Relaxed surfaces of B7N7Mo4SeS7NiCoMnCl6 (P-3)

Miller indices refer to the conventional cell with roughly a = 6.5 Å, c = 30.8 Å. A slab's termination, or an adsorbate's site, needn't be the most stable one. Unless it was free, the lattice is the bulk crystal's, which may come from another functional.

A (0001) slab (14 B, 12 Cl, 2 Co, 2 Mn, 8 Mo, 14 N, 2 Ni, 14 S and 2 Se atoms), relaxed in r2SCAN+rVV10:
70
Lattice="6.51 0 0 -3.255 5.6378 0 0 0 42.1813" pbc="T T F"
N 1.395 0.269 7.279
B 2.791 0.537 7.282
N 5.579 1.074 7.279
B 0.465 1.343 7.273
N 3.255 1.879 7.299
B 4.65 2.149 7.282
N 0.929 2.684 7.256
B 2.324 2.952 7.282
N -1.395 3.491 7.256
B 0 3.759 7.255
N 2.79 4.295 7.279
B -2.324 4.564 7.273
N 0.466 5.1 7.256
B 1.86 5.369 7.273
Se 0 0 10.565
S 3.25 0.002 10.722
S 1.631 2.822 10.722
S 4.884 2.814 10.722
Mo 0.005 1.895 12.251
Mo 3.255 1.879 12.251
Mo -1.616 4.686 12.251
Mo 1.611 4.694 12.251
S 0 0 13.758
S 3.245 0.002 13.784
S 1.634 2.826 13.784
S 4.886 2.81 13.784
Cl 1.001 1.841 17.092
Cl -2.161 3.851 17.092
Cl 1.161 5.584 17.092
Mn 3.255 1.879 18.341
Co 0 3.759 18.348
Ni 0 0 18.357
Cl -1.017 1.864 19.604
Cl 2.149 3.825 19.604
Cl -1.132 5.587 19.604
Cl 4.387 0.051 22.577
Cl 1.106 1.813 22.577
Cl 4.272 3.774 22.577
Ni 0 0 23.824
Co 3.255 1.879 23.833
Mn 0 3.759 23.84
Cl 2.094 0.053 25.089
Cl 5.416 1.787 25.089
Cl 2.254 3.797 25.089
S 0 0 28.423
S -1.631 2.828 28.397
S 1.621 2.812 28.397
S 0.01 5.636 28.397
Mo 1.644 0.944 29.931
Mo 4.871 0.952 29.931
Mo 3.25 3.742 29.931
Mo 0 3.759 29.93
S -1.629 2.824 31.46
S 1.624 2.815 31.46
S 0.005 5.636 31.46
Se 0 0 31.616
B 1.395 0.269 34.908
N 2.789 0.537 34.925
B 5.579 1.074 34.908
N 0.465 1.343 34.903
B 3.255 1.879 34.927
N 4.65 2.147 34.925
B 0.931 2.685 34.899
N 2.326 2.953 34.925
B -1.395 3.489 34.899
N 0 3.759 34.882
B 2.79 4.295 34.908
N -2.324 4.564 34.903
B 0.464 5.101 34.899
N 1.86 5.369 34.903

A (0001) slab (14 B, 12 Cl, 2 Co, 2 Mn, 8 Mo, 14 N, 2 Ni, 14 S and 2 Se atoms), relaxed in r2SCAN+rVV10:
70
Lattice="6.51 0 0 -3.255 5.6378 0 0 0 42.4435" pbc="T T F"
Cl 4.392 0.05 7.249
Cl 1.102 1.809 7.249
Cl 4.27 3.779 7.249
Ni 0 0 8.501
Co 3.255 1.879 8.507
Mn 0 3.759 8.517
Cl 2.097 0.055 9.765
Cl 5.414 1.789 9.765
Cl 2.254 3.795 9.765
S 0 0 13.12
S -1.63 2.827 13.094
S 1.621 2.812 13.094
S 0.009 5.636 13.094
Mo 1.644 0.944 14.628
Mo 4.871 0.951 14.628
Mo 3.251 3.742 14.628
Mo 0 3.759 14.628
S -1.629 2.824 16.157
S 1.624 2.816 16.157
S 0.005 5.636 16.157
Se 0 0 16.312
B 1.396 0.269 19.585
N 2.789 0.537 19.599
B 5.579 1.074 19.585
N 0.465 1.343 19.578
B 3.255 1.879 19.602
N 4.65 2.147 19.599
B 0.931 2.685 19.576
N 2.326 2.953 19.599
B -1.395 3.489 19.576
N 0 3.759 19.556
B 2.79 4.295 19.585
N -2.325 4.564 19.578
B 0.464 5.101 19.576
N 1.86 5.369 19.578
N 0.929 2.684 22.844
N -1.395 3.491 22.844
B 0 3.759 22.841
N 0.466 5.1 22.844
N 1.395 0.269 22.866
B 2.791 0.537 22.868
N 5.579 1.074 22.866
B 0.465 1.343 22.858
N 3.255 1.879 22.887
B 4.65 2.149 22.868
B 2.324 2.952 22.868
N 2.79 4.295 22.866
B -2.324 4.564 22.858
B 1.859 5.369 22.858
Se 0 0 26.131
S 3.25 0.002 26.286
S 1.631 2.822 26.286
S 4.883 2.814 26.286
Mo 0.004 1.895 27.816
Mo 3.255 1.879 27.816
Mo -1.616 4.686 27.816
Mo 1.611 4.694 27.816
S 0 0 29.324
S 3.246 0.002 29.349
S 1.634 2.826 29.349
S 4.885 2.81 29.349
Cl 1.001 1.843 32.678
Cl -2.159 3.849 32.678
Cl 1.158 5.583 32.678
Ni 0 0 33.942
Mn 3.255 1.879 33.926
Co 0 3.759 33.936
Cl -1.015 1.859 35.195
Cl 2.153 3.829 35.195
Cl -1.137 5.588 35.195
